Relaxed point defects in CaLaPd2 (Pmc21)

Each is one defect in a periodic cell, named by the atoms that it adds and removes. Nearby atoms may have rearranged, and its site needn't be the most stable one. Unless it was free, the lattice is the bulk crystal's, which may come from another functional.

One interstitial H atom (Ca4HLa4Pd8), relaxed in r2SCAN with the lattice free:
17
Lattice="0 -11.6194 -0.0454 -4.5025 -17.4291 -0.0681 0 -17.4582 -7.5635" pbc="T T T"
Ca -4.492 -40.048 -7.649
Ca -0.038 -28.428 -7.604
Pd -4.494 -37.151 -6.572
Pd -0.036 -25.532 -6.527
Pd -2.265 -23.837 -5.968
Pd -2.265 -29.701 -5.808
La -2.265 -26.857 -4.853
La -2.265 -20.973 -4.842
Ca -4.41 -35.519 -3.885
H -2.265 -17.789 -3.899
Ca -0.12 -12.28 -3.794
Pd -0.012 -15.165 -2.719
Pd -0.016 -9.356 -2.696
Pd -2.265 -16.898 -2.194
Pd -2.265 -22.606 -2.146
La -2.265 -19.623 -1.136
La -2.265 -13.893 -1.038
